Relaxed structures from a DFT study of an O vacancy holding one H in amorphous In-Si oxide (In:Si = 5:1)

They can include metastable forms and reference structures, such as a clean host or a free molecule. Learned potentials proposed many of the starting structures, and made any amorphous part.

A periodic cell (HIn50O94Si10, charge +1), relaxed in r2SCAN:
155
Lattice="12.6622 0 0 0 12.6622 0 0 0 12.6622" pbc="T T T"
O 0.506 2.797 0.033
Si 11.695 6.577 0.011
O 8.109 2.327 0.085
O 0.077 5.353 0.148
O 7.955 6.136 0.064
Si 11.538 2.55 0.171
O 1.695 9.9 0.213
O 11.217 0.955 0.277
O 9.017 8.502 0.276
O 5.21 9.377 0.365
O 4.958 12.096 0.371
O 1.383 12.633 0.44
O 11.57 10.628 0.635
O 9.03 11.922 0.619
O 5.707 2.541 0.775
In 6.971 11.298 0.845
In 3.986 3.917 0.91
O 5.568 5.36 0.926
In 3.498 10.636 0.995
O 3.061 1.995 1.106
Si 7.207 2.174 1.425
O 2.369 5.154 1.432
Si 2.669 6.763 1.501
O 11.036 6.879 1.48
In 0.196 9.022 1.498
O 11.218 3.315 1.588
In 8.856 7.093 1.784
In 10.761 12.31 1.828
O 6.931 0.632 1.863
In 0.551 4.248 1.922
In 4.719 0.856 1.979
O 1.429 7.455 2.312
In 1.519 0.889 2.357
In 5.509 8.441 2.367
O 7.677 3.319 2.469
O 6.879 10.096 2.507
O 3.916 6.943 2.585
O 3.773 9.633 2.747
O 3.126 12.225 2.74
In 6.299 4.931 2.882
O 7.029 6.923 2.902
O 4.437 4.166 2.954
O 12.356 0.167 3.077
O 9.481 1.332 3.086
In 9.79 3.402 3.214
O 1.489 2.824 3.297
O 9.506 11.527 3.336
O 9.571 5.444 3.356
O 12.103 9.05 3.422
In 11.398 6.833 3.641
O 12.626 5.223 3.655
O 9.52 7.926 3.749
O 5.044 1.663 3.84
Si 8.939 0.217 4.132
In 10.245 9.798 4.216
In 3.595 3.094 4.446
In 2.802 6.91 4.424
In 3.414 10.744 4.413
In 6.888 10.586 4.496
O 5.614 8.86 4.601
O 7.406 12.653 4.563
O 7.17 4.734 4.778
In 8.383 6.455 4.916
O 11.062 2.89 4.95
In 0.508 3.75 5.034
In 11.8 0.496 5.053
O 2.46 4.871 5.156
O 2.39 8.856 5.23
O 9.784 0.356 5.545
In 0.421 9.519 5.542
O 8.626 10.091 5.526
O 11.565 10.963 5.452
O 5.121 11.393 5.524
In 5.684 0.913 5.641
O 0.844 1.51 5.612
O 1.964 11.728 5.605
O 4.583 6.723 5.688
O 11.871 7.664 5.65
O 3.419 1.423 5.895
Si 5.567 7.986 5.954
O 4.978 3.799 6.054
Si 6.604 3.997 6.129
Si 2.08 0.588 6.208
O 7.221 2.483 6.258
O 9.941 5.999 6.348
O 7.131 7.59 6.299
Si 10.884 7.197 6.878
In 9.575 11.291 6.927
In 10.602 3.274 6.962
O 12.574 4.166 6.99
In 3.72 5.203 7.015
O 4.983 8.865 7.223
O 7.073 5.019 7.252
O 2.252 6.706 7.324
O 10.019 8.522 7.373
O 6.051 0.334 7.621
O 0.837 9.466 7.639
In 5.458 10.994 7.672
O 1.763 0.527 7.822
O 11.688 1.61 7.833
In 2.857 8.596 7.823
In 8.033 8.443 7.994
O 7.646 10.479 8.003
O 2.468 3.841 8.107
O 11.776 6.987 8.245
O 11.326 11.087 8.193
O 9.016 0.141 8.303
In 7.601 1.743 8.262
In 0.757 5.66 8.349
In 0.81 2.488 8.423
O 3.232 10.711 8.361
O 9.334 3.174 8.563
In 1.073 11.356 8.643
O 4.645 5.349 9.009
In 11.595 9.114 8.998
In 10.992 0.242 9.208
O 6.109 2.958 9.209
In 6.813 5.026 9.243
H 3.519 10.415 9.246
In 3.893 3.275 9.604
O 12.372 4.249 9.646
O 8.729 5.726 9.723
O 7.255 8.028 9.811
O 5.572 10.924 9.844
In 7.814 11.576 9.806
O 3.45 8.414 9.984
In 10.3 4.441 10.129
O 0.243 12.62 10.188
O 1.831 2.567 10.264
O 1.602 6.315 10.265
O 10.026 9.023 10.325
O 0.54 9.867 10.271
O 7.596 0.911 10.482
In 3.778 6.372 10.687
O 9.929 11.947 10.729
O 4.363 1.632 10.923
In 4.18 12.14 10.919
In 8.916 7.343 11.095
In 5.888 9.066 11.067
In 1.155 4.434 11.244
In 6.336 2.364 11.312
O 6.488 4.475 11.29
In 1.671 8.351 11.269
O 10.611 2.874 11.523
O 3.374 4.386 11.504
O 10.669 6.158 11.507
O 5.659 6.909 11.495
O 7.526 10.476 11.591
In 9.285 0.902 11.895
In 2.21 1.411 11.895
In 0.321 11.353 11.875
In 9.729 10.224 12.087
Si 6.454 5.737 12.312
O 12.501 7.957 12.335
O 2.937 7.28 12.653

A periodic cell (HIn50O94Si10, charge +1), relaxed in HSE06:
155
Lattice="12.6622 0 0 0 12.6622 0 0 0 12.6622" pbc="T T T"
O 0.488 2.817 0.042
Si 11.685 6.567 0.005
O 8.088 2.304 0.094
O 0.079 5.358 0.148
O 7.949 6.144 0.051
Si 11.52 2.584 0.183
O 1.71 9.896 0.221
O 11.185 0.994 0.288
O 9.004 8.51 0.268
O 1.357 0.01 0.401
O 5.208 9.345 0.37
O 4.977 12.081 0.393
O 11.586 10.635 0.595
O 9.047 11.928 0.621
O 5.699 2.527 0.783
In 3.987 3.925 0.912
O 5.574 5.346 0.91
In 6.996 11.334 0.87
In 3.526 10.611 0.988
O 3.063 2.006 1.104
Si 7.197 2.171 1.437
O 2.375 5.158 1.442
Si 2.675 6.767 1.487
O 10.994 6.843 1.456
In 0.197 9.016 1.487
O 11.213 3.342 1.602
In 8.835 7.097 1.769
In 10.786 12.305 1.797
O 6.923 0.637 1.895
In 0.553 4.258 1.921
In 4.71 0.856 1.978
In 1.528 0.901 2.322
O 1.447 7.475 2.28
In 5.527 8.457 2.378
O 7.67 3.318 2.472
O 6.887 10.123 2.511
O 3.921 6.959 2.568
O 3.115 12.232 2.707
O 3.829 9.673 2.758
O 4.454 4.154 2.95
In 6.304 4.936 2.868
O 7.008 6.927 2.868
O 12.408 0.088 3.024
O 9.513 1.34 3.11
In 9.781 3.415 3.226
O 1.462 2.818 3.299
O 9.533 5.457 3.343
O 9.597 11.529 3.348
O 12.058 8.966 3.372
O 12.642 5.251 3.638
In 11.352 6.804 3.606
O 9.48 7.919 3.744
O 5.01 1.64 3.849
Si 9.036 0.214 4.159
In 10.246 9.758 4.21
In 3.587 3.117 4.446
In 2.835 6.891 4.4
In 3.404 10.779 4.397
In 6.9 10.609 4.492
O 5.653 8.866 4.61
O 7.51 12.654 4.629
O 7.139 4.764 4.781
In 8.373 6.457 4.922
In 11.964 0.178 5.022
O 10.993 3.08 4.965
In 0.445 3.754 5.016
O 2.45 4.889 5.146
O 2.39 8.836 5.152
O 11.646 10.806 5.423
O 9.947 0.311 5.538
In 0.442 9.358 5.55
O 8.639 10.111 5.513
O 5.13 11.408 5.498
In 5.712 0.921 5.62
O 0.765 1.481 5.62
O 11.816 7.637 5.64
O 1.961 11.784 5.556
O 4.569 6.749 5.709
O 3.373 1.488 5.888
O 4.956 3.832 6.044
Si 5.562 8.003 5.962
Si 6.578 4.019 6.128
Si 2.062 0.626 6.198
O 7.184 2.502 6.261
O 7.117 7.594 6.323
O 9.879 6.037 6.377
Si 10.841 7.21 6.89
In 9.503 11.304 6.944
In 10.618 3.221 6.975
O 12.604 4.139 7.005
In 3.695 5.206 7.024
O 4.97 8.892 7.22
O 7.042 5.022 7.262
O 2.244 6.71 7.359
O 9.993 8.53 7.405
O 6.05 0.338 7.592
O 0.882 9.477 7.632
In 5.456 11.012 7.669
O 1.757 0.527 7.807
In 2.876 8.577 7.895
O 11.687 1.649 7.959
In 8.008 8.453 7.999
O 7.634 10.49 8.014
O 2.491 3.826 8.127
O 11.269 11.071 8.146
O 11.776 7.019 8.228
O 8.994 0.161 8.298
In 7.589 1.759 8.261
In 0.823 2.506 8.431
In 0.73 5.67 8.354
O 3.255 10.713 8.373
O 9.317 3.189 8.545
In 1.126 11.344 8.643
O 4.642 5.341 9.019
In 11.586 9.136 8.995
In 10.993 0.197 9.202
O 6.101 2.946 9.221
In 6.809 4.997 9.246
H 3.56 10.448 9.258
In 3.891 3.282 9.622
O 12.358 4.283 9.652
O 8.704 5.714 9.75
O 7.302 8.091 9.844
O 5.574 10.924 9.849
In 7.795 11.597 9.818
O 3.425 8.391 9.992
In 10.284 4.434 10.12
O 0.239 12.542 10.159
O 1.81 2.574 10.279
O 1.603 6.301 10.266
O 0.552 9.829 10.259
O 10.065 9.024 10.36
O 7.588 0.92 10.49
In 3.78 6.362 10.69
O 9.9 11.964 10.722
O 4.354 1.633 10.928
In 4.183 12.13 10.944
In 8.936 7.343 11.095
In 5.937 9.078 11.104
In 1.139 4.44 11.241
In 6.327 2.357 11.321
O 6.488 4.46 11.29
In 1.658 8.321 11.272
O 10.589 2.907 11.542
O 3.363 4.381 11.509
O 10.679 6.159 11.485
O 5.668 6.899 11.468
O 7.521 10.518 11.614
In 9.284 0.912 11.897
In 2.223 1.437 11.898
In 0.368 11.324 11.861
In 9.729 10.228 12.087
Si 6.456 5.732 12.297
O 12.499 7.947 12.35
O 2.939 7.264 12.636

A periodic cell (HIn50O94Si10, charge +1), relaxed in r2SCAN:
155
Lattice="12.6622 0 0 0 12.6622 0 0 0 12.6622" pbc="T T T"
O 8.1 2.29 0.085
O 0.09 5.357 0.131
O 7.976 6.105 0.057
Si 11.548 2.557 0.218
O 0.518 2.802 0.15
O 1.709 9.88 0.239
O 11.238 0.955 0.292
O 9.023 8.501 0.26
O 5.24 9.39 0.345
O 1.501 12.653 0.367
O 4.919 12.138 0.456
O 11.579 10.633 0.619
O 9.012 11.923 0.598
O 5.696 2.507 0.761
In 6.908 11.304 0.802
O 5.586 5.334 0.932
In 4.007 3.921 0.96
In 3.523 10.668 0.953
O 3.107 2.012 1.182
Si 7.197 2.157 1.425
O 2.388 5.161 1.427
Si 2.688 6.769 1.495
O 11.04 6.887 1.454
In 0.175 8.999 1.502
O 11.181 3.333 1.614
In 8.843 7.088 1.768
In 10.734 12.31 1.813
O 6.947 0.628 1.912
In 0.557 4.258 1.914
In 4.737 0.819 2.077
In 1.504 0.936 2.305
O 1.444 7.467 2.281
In 5.52 8.477 2.369
O 7.655 3.318 2.461
O 6.92 10.111 2.489
O 3.932 6.97 2.574
O 3.826 9.716 2.728
O 3.067 12.286 2.818
In 6.302 4.943 2.901
O 7.015 6.934 2.892
O 12.402 0.067 3.022
O 4.426 4.211 3.003
O 9.514 1.332 3.11
In 9.747 3.413 3.22
O 1.474 2.84 3.322
O 9.531 5.464 3.323
O 12.071 8.971 3.417
O 9.552 11.526 3.352
O 0.024 5.273 3.632
In 11.362 6.794 3.613
O 9.495 7.903 3.746
O 5.061 1.719 3.89
Si 9.027 0.221 4.179
In 10.218 9.756 4.189
In 2.821 6.905 4.403
In 3.331 10.79 4.399
In 3.568 3.134 4.484
In 6.876 10.628 4.469
O 5.626 8.883 4.602
O 7.503 0.009 4.665
O 7.155 4.737 4.8
In 8.37 6.454 4.922
In 11.996 0.142 5.042
O 10.957 3.153 4.969
In 0.427 3.773 5.027
O 2.372 8.872 5.107
O 2.436 4.914 5.214
O 9.963 0.307 5.54
O 8.608 10.077 5.493
O 11.583 10.771 5.483
O 5.089 11.432 5.466
O 0.737 1.546 5.634
In 0.414 9.311 5.558
O 1.833 11.815 5.595
In 5.701 0.927 5.656
O 4.587 6.733 5.673
O 11.849 7.543 5.668
O 3.357 1.483 5.91
Si 5.567 7.998 5.942
O 4.95 3.83 6.104
Si 2.017 0.664 6.222
Si 6.578 4.019 6.159
O 7.198 2.503 6.281
O 7.125 7.584 6.293
O 9.874 5.983 6.424
Si 10.849 7.171 6.917
In 9.544 11.248 6.917
In 10.548 3.375 6.967
O 12.589 4.236 7.013
In 3.711 5.269 7.053
O 5 8.862 7.229
O 7.055 5.036 7.28
O 10.016 8.536 7.366
O 2.317 6.815 7.455
O 6.011 0.329 7.632
In 5.371 10.992 7.621
O 0.829 9.388 7.661
O 1.693 0.597 7.836
O 11.639 1.731 7.906
In 8.012 8.441 7.985
In 2.951 8.707 8.049
O 7.657 10.475 7.972
O 8.961 0.127 8.241
O 2.47 3.876 8.2
O 11.385 11.154 8.172
In 7.583 1.749 8.266
O 11.743 6.997 8.288
O 3.221 10.832 8.324
In 0.772 2.611 8.384
In 0.772 5.745 8.396
In 1.107 11.329 8.501
O 9.303 3.185 8.593
O 4.654 5.338 9.046
In 11.607 9.153 8.998
In 10.885 0.304 9.127
O 6.102 2.95 9.212
In 6.822 5.016 9.276
In 3.934 3.24 9.563
O 12.387 4.286 9.657
O 8.732 5.722 9.739
O 7.263 8.019 9.811
O 5.596 10.853 9.778
In 7.739 11.572 9.781
O 3.538 8.405 10.119
In 10.302 4.436 10.153
O 0.187 12.656 10.176
H 0.673 0.852 10.288
O 1.638 2.337 10.332
O 1.62 6.299 10.327
O 10.042 9.041 10.317
O 0.578 9.946 10.267
In 3.822 11.786 10.364
O 7.623 0.915 10.451
In 3.774 6.307 10.743
O 9.959 11.976 10.697
O 4.355 1.521 10.766
In 5.852 9.027 11.04
In 8.923 7.35 11.088
In 6.298 2.28 11.31
In 1.142 4.329 11.263
O 6.499 4.408 11.312
In 1.688 8.35 11.293
O 10.649 2.875 11.543
O 3.342 4.254 11.496
O 10.68 6.166 11.488
O 5.682 6.848 11.486
O 7.522 10.473 11.565
In 9.305 0.905 11.883
In 2.579 1.365 11.928
In 0.382 11.336 11.92
In 9.708 10.241 12.066
Si 6.48 5.687 12.313
O 12.506 7.967 12.312
O 2.975 7.266 12.648
Si 11.708 6.577 12.652

A periodic cell (HIn50O94Si10, charge +1), relaxed in HSE06:
155
Lattice="12.6622 0 0 0 12.6622 0 0 0 12.6622" pbc="T T T"
O 7.957 6.123 0.046
O 8.083 2.28 0.08
O 0.1 5.364 0.137
Si 11.515 2.589 0.237
O 0.481 2.825 0.182
O 1.728 9.877 0.249
O 1.484 0.019 0.323
O 11.191 0.993 0.31
O 9.019 8.503 0.252
O 5.237 9.353 0.352
O 4.942 12.111 0.5
O 11.597 10.642 0.592
O 9.028 11.918 0.604
O 5.693 2.505 0.759
In 6.935 11.335 0.836
In 4 3.921 0.947
O 5.577 5.33 0.912
In 3.554 10.638 0.958
O 3.111 2.008 1.148
Si 7.189 2.166 1.425
O 2.392 5.156 1.448
O 11 6.84 1.446
Si 2.688 6.763 1.495
In 0.194 9.001 1.503
O 11.152 3.364 1.629
In 8.828 7.094 1.759
In 10.757 12.3 1.794
O 6.945 0.644 1.923
In 0.551 4.265 1.919
In 4.728 0.827 2.07
In 1.51 0.95 2.262
O 1.453 7.47 2.275
In 5.531 8.482 2.378
O 7.655 3.325 2.453
O 6.918 10.125 2.497
O 3.931 6.977 2.571
O 3.861 9.733 2.746
O 3.054 12.29 2.788
In 6.304 4.947 2.879
O 7.002 6.934 2.858
O 12.426 0.059 2.979
O 4.451 4.173 2.984
O 9.527 1.34 3.137
In 9.743 3.419 3.237
O 1.464 2.837 3.317
O 9.507 5.463 3.344
O 12.042 8.935 3.376
O 9.604 11.525 3.351
O 12.659 5.267 3.631
In 11.331 6.782 3.598
O 9.47 7.904 3.74
O 5.028 1.682 3.901
Si 9.068 0.209 4.185
In 10.226 9.739 4.19
In 2.843 6.913 4.395
In 3.332 10.821 4.384
In 3.573 3.145 4.482
In 6.889 10.623 4.473
O 5.661 8.875 4.61
O 7.546 12.655 4.677
O 7.12 4.767 4.797
In 8.364 6.456 4.932
In 12.041 0.064 4.989
O 10.944 3.197 4.989
In 0.416 3.771 5.018
O 2.362 8.871 5.066
O 2.44 4.933 5.196
O 11.631 10.728 5.445
O 10.02 0.277 5.534
O 8.627 10.095 5.49
O 5.1 11.428 5.456
In 5.731 0.918 5.637
O 0.689 1.522 5.626
In 0.426 9.269 5.56
O 1.848 11.838 5.565
O 4.571 6.757 5.699
O 11.811 7.568 5.652
O 3.314 1.529 5.905
Si 5.564 8.008 5.957
O 4.933 3.858 6.101
Si 1.996 0.683 6.205
Si 6.558 4.034 6.153
O 7.167 2.515 6.274
O 7.117 7.591 6.321
O 9.841 6.041 6.432
Si 10.831 7.204 6.916
In 9.523 11.267 6.921
In 10.596 3.308 6.987
O 12.623 4.204 7.019
In 3.686 5.27 7.057
O 4.984 8.886 7.226
O 7.046 5.034 7.28
O 10.011 8.56 7.4
O 2.304 6.806 7.481
O 6.027 0.32 7.605
In 5.367 11.001 7.62
O 0.845 9.405 7.652
O 1.68 0.584 7.816
O 11.661 1.738 7.996
In 8.007 8.463 7.989
O 7.666 10.492 7.988
In 2.943 8.697 8.065
O 8.965 0.148 8.235
O 2.493 3.86 8.231
O 11.363 11.143 8.152
In 7.587 1.759 8.253
O 11.755 7.024 8.263
O 3.223 10.824 8.33
In 0.802 2.605 8.415
In 0.752 5.745 8.411
In 1.112 11.329 8.491
O 9.312 3.192 8.57
O 4.66 5.345 9.046
In 11.604 9.166 8.999
In 10.886 0.273 9.132
O 6.131 2.953 9.21
In 6.835 5.004 9.269
In 3.971 3.278 9.577
O 12.383 4.296 9.662
O 8.726 5.702 9.769
O 7.321 8.059 9.835
O 5.599 10.814 9.774
In 7.726 11.588 9.79
In 10.3 4.425 10.149
O 3.475 8.396 10.114
O 0.194 12.615 10.167
H 0.653 0.82 10.296
O 1.606 6.282 10.334
O 0.581 9.925 10.264
O 1.587 2.31 10.371
O 10.086 9.037 10.354
In 3.795 11.67 10.358
O 7.62 0.916 10.452
In 3.76 6.315 10.734
O 9.933 11.986 10.696
O 4.369 1.579 10.765
In 8.955 7.342 11.091
In 5.93 9.031 11.085
In 6.308 2.287 11.308
In 1.13 4.312 11.272
O 6.487 4.412 11.302
In 1.665 8.32 11.302
O 3.324 4.27 11.491
O 10.698 6.162 11.476
O 5.674 6.852 11.459
O 10.626 2.903 11.56
O 7.52 10.512 11.587
In 9.296 0.903 11.893
In 2.62 1.335 11.893
In 0.417 11.312 11.911
In 9.712 10.241 12.068
Si 6.467 5.695 12.296
O 12.501 7.961 12.345
O 2.962 7.25 12.646
Si 11.702 6.565 12.66

A periodic cell (HIn50O94Si10, charge +1), relaxed in r2SCAN:
155
Lattice="12.6622 0 0 0 12.6622 0 0 0 12.6622" pbc="T T T"
O 8.117 2.238 0.149
O 0.5 2.802 0.058
O 0.035 5.341 0.145
O 7.996 6.077 0.076
Si 11.527 2.57 0.181
O 1.652 9.849 0.239
O 11.256 0.959 0.266
O 8.917 8.521 0.269
O 1.489 12.562 0.319
O 5.242 9.407 0.374
O 4.682 12.023 0.45
O 11.542 10.605 0.626
O 9.012 11.939 0.58
O 5.674 2.474 0.735
In 6.949 11.265 0.831
In 3.981 3.879 0.898
O 5.589 5.286 0.912
O 3.02 1.977 1.095
In 3.399 10.543 1.09
Si 7.152 2.094 1.444
O 2.37 5.145 1.392
Si 2.696 6.747 1.495
O 11.003 6.905 1.454
In 0.13 8.958 1.501
O 11.198 3.317 1.599
In 8.817 7.081 1.773
In 10.72 12.313 1.797
O 6.82 0.552 1.887
In 0.555 4.246 1.916
In 4.634 0.826 2.027
In 1.493 0.89 2.275
O 1.465 7.463 2.289
In 5.532 8.457 2.408
O 7.596 3.24 2.5
O 6.895 10.12 2.528
O 3.945 6.926 2.571
O 3.815 9.636 2.84
O 3.033 12.209 2.79
O 4.403 4.138 2.942
In 6.265 4.911 2.885
O 6.989 6.905 2.891
O 12.396 0.045 2.99
O 9.481 1.303 3.053
In 9.722 3.388 3.196
O 1.446 2.807 3.293
O 9.502 5.44 3.301
O 9.537 11.501 3.329
O 12.041 8.933 3.414
O 0.004 5.266 3.618
In 11.329 6.773 3.625
O 9.459 7.882 3.752
O 5.005 1.66 3.863
Si 9.032 0.203 4.158
In 10.195 9.734 4.18
In 2.804 6.933 4.395
In 3.539 3.119 4.456
In 6.859 10.639 4.52
In 3.302 10.784 4.469
O 5.659 8.879 4.631
O 7.508 0.012 4.66
O 7.132 4.722 4.779
O 10.933 3.155 4.935
In 8.35 6.428 4.925
In 12.041 0.096 5.022
In 0.41 3.763 5.012
O 2.339 8.878 5.136
O 2.425 4.922 5.163
O 9.997 0.308 5.488
O 8.607 10.076 5.511
O 11.563 10.748 5.465
O 5.063 11.437 5.497
O 1.754 11.868 5.531
O 0.704 1.577 5.641
In 0.382 9.289 5.621
In 5.669 0.915 5.653
O 4.578 6.747 5.668
O 11.811 7.529 5.672
O 3.34 1.48 5.886
Si 5.575 7.994 5.97
O 4.927 3.813 6.052
Si 6.55 3.994 6.125
Si 1.988 0.689 6.218
O 7.17 2.48 6.252
O 7.126 7.545 6.312
O 9.863 5.943 6.409
In 10.542 3.387 6.938
Si 10.811 7.146 6.923
In 9.59 11.255 6.893
O 12.563 4.234 6.987
In 3.705 5.264 7.016
O 7.013 4.99 7.265
O 5.044 8.856 7.264
O 2.311 6.818 7.418
O 9.974 8.498 7.375
O 6.027 0.341 7.646
O 0.8 9.381 7.694
In 5.261 11.043 7.705
O 1.695 0.615 7.824
O 11.606 1.763 7.955
In 7.969 8.489 7.979
In 2.955 8.688 8.043
O 7.617 10.52 7.991
O 2.45 3.901 8.1
O 3.18 10.76 8.143
O 9.084 0.131 8.208
In 7.642 1.756 8.215
O 11.355 11.084 8.155
In 0.766 5.734 8.336
O 11.722 6.973 8.281
In 0.756 2.594 8.39
O 9.248 3.273 8.52
In 1.207 11.329 8.604
O 4.649 5.339 9.02
In 11.621 9.125 8.997
In 11.068 0.227 9.166
O 5.996 2.879 9.264
In 6.794 4.981 9.252
In 3.847 3.256 9.576
O 12.343 4.351 9.645
O 8.682 5.742 9.73
In 7.948 11.611 9.74
O 7.247 8.078 9.821
O 5.511 10.86 9.837
In 10.273 4.464 10.107
O 3.591 8.397 10.134
O 1.736 2.644 10.245
O 0.346 12.57 10.178
O 7.868 1.089 10.278
O 1.638 6.34 10.28
O 10.048 9.034 10.335
O 0.6 9.836 10.283
In 3.812 6.322 10.725
O 10.008 11.945 10.71
O 4.075 1.495 10.856
In 5.795 9.012 11.036
In 8.882 7.363 11.081
In 4.959 12.337 11.066
In 1.126 4.475 11.233
In 6.425 2.321 11.303
O 6.559 4.408 11.3
In 1.694 8.321 11.298
O 10.607 2.898 11.532
O 3.382 4.333 11.496
O 10.633 6.169 11.491
O 5.715 6.839 11.497
O 7.497 10.542 11.528
H 6.441 0.382 11.846
In 9.347 0.926 11.85
In 2.129 1.456 11.844
In 0.277 11.303 11.855
In 9.695 10.222 12.079
Si 6.501 5.673 12.321
O 12.494 7.933 12.316
Si 11.66 6.571 12.654
O 2.986 7.268 12.656

A periodic cell (HIn50O94Si10, charge +1), relaxed in HSE06:
155
Lattice="12.6622 0 0 0 12.6622 0 0 0 12.6622" pbc="T T T"
Si 11.646 6.562 0.003
O 0.484 2.817 0.091
O 0.028 5.338 0.149
O 7.979 6.117 0.075
O 8.133 2.23 0.161
Si 11.511 2.601 0.203
O 1.683 9.852 0.244
O 11.231 0.995 0.279
O 8.928 8.541 0.272
O 1.446 12.591 0.295
O 5.216 9.351 0.374
O 4.728 11.997 0.443
O 11.564 10.618 0.596
O 9.04 11.944 0.578
O 5.686 2.481 0.723
In 6.99 11.292 0.849
In 3.983 3.88 0.899
O 5.589 5.283 0.9
O 3.034 1.971 1.081
In 3.448 10.51 1.081
Si 7.154 2.102 1.444
O 2.373 5.134 1.412
O 10.956 6.849 1.45
Si 2.689 6.736 1.5
In 0.156 8.97 1.496
O 11.188 3.338 1.621
In 8.806 7.103 1.774
In 10.75 12.307 1.782
O 6.82 0.563 1.879
In 0.553 4.251 1.924
In 4.637 0.82 2.008
In 1.507 0.889 2.259
O 1.464 7.46 2.281
In 5.537 8.45 2.406
O 7.6 3.243 2.501
O 6.875 10.134 2.518
O 3.934 6.929 2.575
O 3.848 9.648 2.847
O 3.04 12.201 2.75
O 4.434 4.116 2.932
In 6.281 4.914 2.872
O 6.978 6.906 2.856
O 12.413 0.053 2.968
O 9.493 1.305 3.072
In 9.73 3.388 3.219
O 1.447 2.804 3.291
O 9.488 5.432 3.333
O 9.578 11.493 3.317
O 12 8.897 3.354
O 12.638 5.255 3.622
In 11.312 6.771 3.607
O 9.438 7.879 3.757
O 4.979 1.626 3.859
Si 9.057 0.184 4.151
In 10.212 9.72 4.185
In 3.549 3.129 4.449
In 2.827 6.934 4.398
In 6.861 10.628 4.509
In 3.315 10.794 4.452
O 5.689 8.859 4.637
O 7.533 12.654 4.65
O 7.107 4.748 4.788
In 8.366 6.418 4.946
In 12.058 0.051 4.989
O 10.928 3.168 4.962
In 0.401 3.753 5.003
O 2.328 8.871 5.097
O 2.429 4.936 5.154
O 11.623 10.72 5.41
O 10.024 0.27 5.479
O 8.612 10.088 5.492
O 5.077 11.426 5.486
O 1.797 11.875 5.506
In 5.687 0.901 5.63
O 0.675 1.546 5.629
In 0.404 9.272 5.648
O 4.563 6.764 5.703
O 11.77 7.578 5.656
O 3.315 1.515 5.871
O 4.912 3.836 6.046
Si 5.582 7.993 5.983
Si 6.532 4 6.125
Si 1.984 0.696 6.195
O 7.139 2.483 6.253
O 7.126 7.534 6.337
O 9.869 5.963 6.417
Si 10.795 7.178 6.919
In 9.521 11.268 6.893
In 10.578 3.351 6.965
O 12.597 4.208 6.989
In 3.683 5.254 7.029
O 7.005 4.967 7.281
O 5.058 8.866 7.271
O 9.936 8.493 7.402
O 2.307 6.813 7.458
O 6.032 0.338 7.618
O 0.822 9.425 7.703
In 5.275 11.05 7.716
O 1.696 0.606 7.799
O 11.619 1.77 8.016
In 7.945 8.494 7.997
O 7.614 10.527 8.015
O 2.476 3.868 8.121
In 2.978 8.673 8.075
O 11.255 11.046 8.115
O 9.065 0.151 8.198
In 7.635 1.765 8.214
O 11.747 7.025 8.248
O 3.215 10.738 8.155
In 0.742 5.742 8.345
In 0.777 2.586 8.385
O 9.253 3.279 8.51
In 1.279 11.328 8.613
O 4.644 5.323 9.03
In 11.618 9.148 8.997
In 11.068 0.18 9.133
O 5.989 2.861 9.306
In 6.779 4.976 9.258
In 3.839 3.239 9.605
O 12.308 4.4 9.635
O 8.656 5.744 9.754
In 7.957 11.631 9.754
O 7.276 8.139 9.861
O 5.499 10.873 9.859
In 10.251 4.472 10.109
O 3.575 8.374 10.143
O 0.333 12.496 10.132
O 7.903 1.101 10.281
O 1.657 2.669 10.269
O 1.636 6.324 10.288
O 0.61 9.797 10.292
O 10.083 9.033 10.367
In 3.804 6.303 10.728
O 10 11.955 10.697
O 3.936 1.413 10.771
In 8.895 7.374 11.091
In 5.798 9.027 11.053
In 4.957 12.368 11.064
In 1.086 4.483 11.226
In 6.497 2.349 11.314
O 6.585 4.42 11.303
In 1.686 8.293 11.312
O 3.376 4.312 11.498
O 10.636 6.18 11.483
O 5.705 6.832 11.47
O 10.601 2.937 11.553
O 7.484 10.594 11.551
H 6.403 0.471 11.817
In 9.369 0.931 11.85
In 2.098 1.48 11.846
In 0.312 11.275 11.839
In 9.708 10.23 12.078
Si 6.497 5.689 12.314
O 12.494 7.92 12.354
O 2.973 7.239 12.656
